Relaxed structures: I4/mmm TiGa3(001) on Fm-3m Cu(100)

4 cells of TiGa3(001) on 9 of Cu(100), with [010] along [011]; the film is strained by +0.9% and +0.9% in the plane and −0.4% along its normal. The learned potential PET-MAD placed the film on the substrate, for up to three pairs of terminations. DFT then relaxed up to 6 Å on each side of the interface, with the rest of the substrate held and the rest of the film rigid, and the same atoms of each slab alone.

The interface (63 Cu, 36 Ga and 12 Ti atoms), relaxed in r2SCAN+rVV10:
111
Lattice="7.5718 0 0 0 7.5718 0 0 0 38.4" pbc="T T F"
Cu 0 2.523 7.467
Cu 2.524 2.523 7.467
Cu 5.048 2.523 7.467
Cu 0 5.047 7.467
Cu 2.524 5.047 7.467
Cu 5.048 5.047 7.467
Cu 0 7.57 7.467
Cu 2.524 7.57 7.467
Cu 5.048 7.57 7.467
Cu 1.261 1.261 9.185
Cu 3.785 1.261 9.185
Cu 6.309 1.261 9.185
Cu 1.261 3.784 9.185
Cu 3.785 3.784 9.185
Cu 6.309 3.784 9.185
Cu 1.261 6.308 9.185
Cu 3.785 6.308 9.185
Cu 6.309 6.308 9.185
Cu 0.001 0.001 10.963
Cu 2.525 0.001 10.963
Cu 5.048 0.001 10.963
Cu 0.001 2.525 10.963
Cu 2.525 2.525 10.963
Cu 5.048 2.525 10.963
Cu 0.001 5.049 10.963
Cu 2.525 5.049 10.963
Cu 5.048 5.049 10.963
Cu 1.262 1.262 12.717
Cu 3.786 1.262 12.717
Cu 6.31 1.262 12.717
Cu 1.262 3.786 12.717
Cu 3.786 3.786 12.717
Cu 6.31 3.786 12.717
Cu 1.262 6.31 12.717
Cu 3.786 6.31 12.717
Cu 6.31 6.31 12.717
Cu 0.021 2.544 14.488
Cu 2.524 2.529 14.499
Cu 5.027 2.544 14.488
Cu 0.006 5.048 14.499
Cu 2.524 5.047 14.506
Cu 5.042 5.048 14.499
Cu 0.02 7.551 14.488
Cu 2.524 7.565 14.499
Cu 5.027 7.551 14.488
Cu 6.31 1.261 16.129
Cu 1.286 1.261 16.248
Cu 3.762 1.261 16.249
Cu 6.309 3.809 16.247
Cu 6.31 6.285 16.249
Cu 1.279 3.803 16.304
Cu 3.768 3.802 16.303
Cu 1.279 6.292 16.303
Cu 3.768 6.291 16.303
Cu 5.073 0.024 17.928
Cu 7.547 0.025 17.927
Cu 5.074 2.497 17.926
Cu 7.545 2.497 17.925
Cu 2.523 2.544 18.123
Cu 0.021 5.047 18.122
Cu 2.524 5.048 18.146
Cu 5.026 5.046 18.121
Cu 2.524 7.549 18.12
Ga 6.307 1.254 19.834
Ga 2.521 1.253 20.239
Ti 0.684 3.202 20.226
Ti 4.357 3.202 20.226
Ga 6.307 5.037 20.238
Ti 0.685 6.874 20.226
Ti 4.356 6.873 20.226
Ga 2.52 5.037 20.507
Ga 0.603 1.251 22.288
Ga 4.438 1.251 22.288
Ga 6.306 3.12 22.289
Ga 6.306 6.955 22.288
Ga 2.521 3.115 22.44
Ga 0.598 5.038 22.44
Ga 4.443 5.038 22.439
Ga 2.521 6.96 22.44
Ti 2.52 1.251 24.547
Ti 6.306 1.251 24.515
Ga 0.616 3.132 24.547
Ga 4.425 3.132 24.547
Ti 6.306 5.037 24.547
Ga 0.616 6.942 24.548
Ga 4.425 6.942 24.548
Ti 2.52 5.037 24.568
Ga 0.628 1.253 26.729
Ga 4.414 1.253 26.729
Ga 2.52 3.145 26.727
Ga 6.306 3.145 26.727
Ga 0.628 5.039 26.729
Ga 4.414 5.039 26.729
Ga 2.52 6.931 26.727
Ga 6.306 6.931 26.727
Ti 0.627 3.139 28.817
Ti 4.413 3.139 28.817
Ti 0.627 6.925 28.817
Ti 4.413 6.925 28.817
Ga 2.523 1.248 28.915
Ga 6.309 1.248 28.915
Ga 2.523 5.034 28.915
Ga 6.309 5.034 28.915
Ga 0.628 1.254 31.034
Ga 4.414 1.254 31.034
Ga 2.519 3.148 31.04
Ga 6.305 3.148 31.04
Ga 0.628 5.04 31.034
Ga 4.414 5.04 31.034
Ga 2.519 6.934 31.04
Ga 6.305 6.934 31.04

The strained slab of I4/mmm TiGa3(001) alone (36 Ga and 12 Ti atoms), relaxed in r2SCAN+rVV10:
48
Lattice="7.5718 0 0 0 7.5718 0 0 0 25.6" pbc="T T F"
Ga 2.517 1.252 7.246
Ga 6.303 5.038 7.246
Ga 6.303 1.252 7.286
Ga 2.517 5.038 7.286
Ti 0.624 3.144 7.613
Ti 4.41 3.145 7.613
Ti 0.624 6.931 7.613
Ti 4.41 6.93 7.613
Ga 0.629 1.252 9.654
Ga 4.405 1.252 9.654
Ga 2.517 3.14 9.654
Ga 6.303 3.149 9.654
Ga 0.62 5.037 9.654
Ga 4.414 5.037 9.654
Ga 2.517 6.935 9.654
Ga 6.303 6.926 9.654
Ga 0.624 3.145 11.808
Ga 4.41 3.145 11.808
Ga 0.624 6.931 11.808
Ga 4.41 6.931 11.808
Ti 2.517 1.252 11.902
Ti 6.303 1.252 11.899
Ti 2.517 5.038 11.9
Ti 6.302 5.038 11.902
Ga 0.624 1.254 14.059
Ga 4.41 1.254 14.059
Ga 2.517 3.147 14.058
Ga 6.302 3.147 14.058
Ga 0.624 5.04 14.059
Ga 4.41 5.04 14.059
Ga 2.517 6.933 14.058
Ga 6.302 6.933 14.058
Ti 0.623 3.141 16.148
Ti 4.409 3.141 16.148
Ti 0.623 6.927 16.148
Ti 4.409 6.927 16.148
Ga 2.519 1.25 16.246
Ga 6.305 1.25 16.246
Ga 2.519 5.036 16.246
Ga 6.305 5.036 16.246
Ga 0.624 1.256 18.364
Ga 4.41 1.256 18.364
Ga 2.515 3.15 18.37
Ga 6.301 3.15 18.37
Ga 0.624 5.042 18.364
Ga 4.41 5.042 18.364
Ga 2.515 6.936 18.37
Ga 6.301 6.936 18.37

The interface (63 Cu, 36 Ga and 12 Ti atoms), relaxed in r2SCAN+rVV10:
111
Lattice="7.5718 0 0 0 7.5718 0 0 0 38.4" pbc="T T F"
Cu 0 2.523 7.468
Cu 2.524 2.523 7.468
Cu 5.048 2.523 7.468
Cu 0 5.047 7.468
Cu 2.524 5.047 7.468
Cu 5.048 5.047 7.468
Cu 0 7.57 7.468
Cu 2.524 7.57 7.468
Cu 5.048 7.57 7.468
Cu 1.261 1.261 9.186
Cu 3.785 1.261 9.186
Cu 6.309 1.261 9.186
Cu 1.261 3.784 9.186
Cu 3.785 3.784 9.186
Cu 6.309 3.784 9.186
Cu 1.261 6.308 9.186
Cu 3.785 6.308 9.186
Cu 6.309 6.308 9.186
Cu 0.001 0.001 10.964
Cu 2.525 0.001 10.964
Cu 5.048 0.001 10.964
Cu 0.001 2.525 10.964
Cu 2.525 2.525 10.964
Cu 5.048 2.525 10.964
Cu 0.001 5.049 10.964
Cu 2.525 5.049 10.964
Cu 5.048 5.049 10.964
Cu 1.262 1.262 12.718
Cu 3.786 1.262 12.718
Cu 6.31 1.262 12.718
Cu 1.262 3.786 12.718
Cu 3.786 3.786 12.718
Cu 6.31 3.786 12.718
Cu 1.262 6.31 12.718
Cu 3.786 6.31 12.718
Cu 6.31 6.31 12.718
Cu 2.537 2.508 14.481
Cu 5.047 2.514 14.502
Cu 7.558 2.509 14.483
Cu 2.538 5.061 14.477
Cu 5.047 5.055 14.505
Cu 7.556 5.06 14.48
Cu 2.531 7.571 14.505
Cu 5.046 7.57 14.494
Cu 7.562 7.571 14.503
Cu 1.258 1.276 16.227
Cu 1.266 3.792 16.195
Cu 3.764 3.781 16.232
Cu 6.325 3.78 16.228
Cu 1.258 6.286 16.233
Cu 3.811 1.241 16.302
Cu 6.282 1.235 16.305
Cu 3.8 6.326 16.299
Cu 6.29 6.333 16.3
Cu 2.465 0.001 17.996
Cu 0.012 2.532 17.993
Cu 2.513 2.524 18.009
Cu 5.049 2.575 18.026
Cu 2.522 5.045 18.038
Cu 5.047 4.99 17.991
Cu 7.57 5.036 18.016
Cu 0.05 7.571 18.02
Cu 5.028 7.545 18.295
Ga 1.21 1.712 20.017
Ga 6.784 3.712 20.025
Ga 3.19 3.711 20.064
Ga 1.207 5.69 20.071
Ga 4.989 1.753 20.268
Ga 4.99 5.663 20.277
Ga 3.162 7.49 20.274
Ga 6.821 7.492 20.268
Ga 1.201 3.702 22.123
Ti 3.073 1.836 22.241
Ti 6.907 1.837 22.244
Ti 3.074 5.575 22.237
Ti 6.906 5.575 22.24
Ga 4.992 3.705 22.302
Ga 1.204 7.494 22.3
Ga 4.991 7.493 22.438
Ga 1.203 1.827 24.401
Ga 4.99 1.826 24.445
Ga 3.081 3.704 24.4
Ga 6.898 3.704 24.401
Ga 1.203 5.582 24.4
Ga 4.99 5.584 24.446
Ga 3.083 7.491 24.445
Ga 6.897 7.491 24.445
Ga 3.097 1.812 26.646
Ga 6.883 1.812 26.646
Ti 1.203 3.705 26.567
Ti 4.989 3.705 26.567
Ga 3.097 5.598 26.646
Ga 6.883 5.598 26.646
Ti 1.203 7.491 26.567
Ti 4.989 7.491 26.567
Ga 1.205 1.813 28.79
Ga 4.991 1.813 28.79
Ga 3.102 3.705 28.792
Ga 6.888 3.705 28.792
Ga 1.205 5.599 28.79
Ga 4.991 5.599 28.79
Ga 3.102 7.491 28.792
Ga 6.888 7.491 28.792
Ti 3.101 1.805 30.838
Ti 6.887 1.805 30.838
Ti 3.101 5.591 30.838
Ti 6.887 5.591 30.838
Ga 1.204 3.694 31.017
Ga 4.99 3.694 31.017
Ga 1.204 7.48 31.017
Ga 4.99 7.48 31.017

The strained slab of I4/mmm TiGa3(001) alone (36 Ga and 12 Ti atoms), relaxed in r2SCAN+rVV10:
48
Lattice="7.5718 0 0 0 7.5718 0 0 0 24" pbc="T T F"
Ga 1.2 1.81 6.593
Ga 4.986 1.81 6.595
Ga 3.093 3.703 6.594
Ga 6.879 3.703 6.593
Ga 1.2 5.596 6.593
Ga 4.986 5.596 6.594
Ga 3.093 7.489 6.594
Ga 6.879 7.489 6.595
Ti 3.093 1.81 8.699
Ti 6.878 1.81 8.699
Ga 1.199 3.703 8.727
Ga 4.986 3.703 8.728
Ti 3.092 5.596 8.699
Ti 6.879 5.596 8.699
Ga 1.2 7.489 8.727
Ga 4.985 7.489 8.729
Ga 1.199 1.809 10.851
Ga 4.985 1.809 10.851
Ga 3.092 3.702 10.851
Ga 6.878 3.702 10.851
Ga 1.2 5.595 10.851
Ga 4.985 5.595 10.851
Ga 3.092 7.488 10.851
Ga 6.878 7.488 10.851
Ti 1.198 3.703 13.001
Ti 4.984 3.703 13.001
Ti 1.198 7.489 13.001
Ti 4.984 7.489 13.001
Ga 3.092 1.81 13.08
Ga 6.878 1.81 13.08
Ga 3.092 5.596 13.08
Ga 6.878 5.596 13.08
Ga 1.2 1.811 15.224
Ga 4.986 1.811 15.224
Ga 3.097 3.703 15.226
Ga 6.883 3.703 15.226
Ga 1.2 5.597 15.224
Ga 4.986 5.597 15.224
Ga 3.097 7.489 15.226
Ga 6.883 7.489 15.226
Ti 3.096 1.803 17.272
Ti 6.882 1.803 17.272
Ti 3.096 5.589 17.272
Ti 6.882 5.589 17.272
Ga 1.2 3.692 17.45
Ga 4.985 3.692 17.45
Ga 1.2 7.478 17.45
Ga 4.985 7.478 17.45
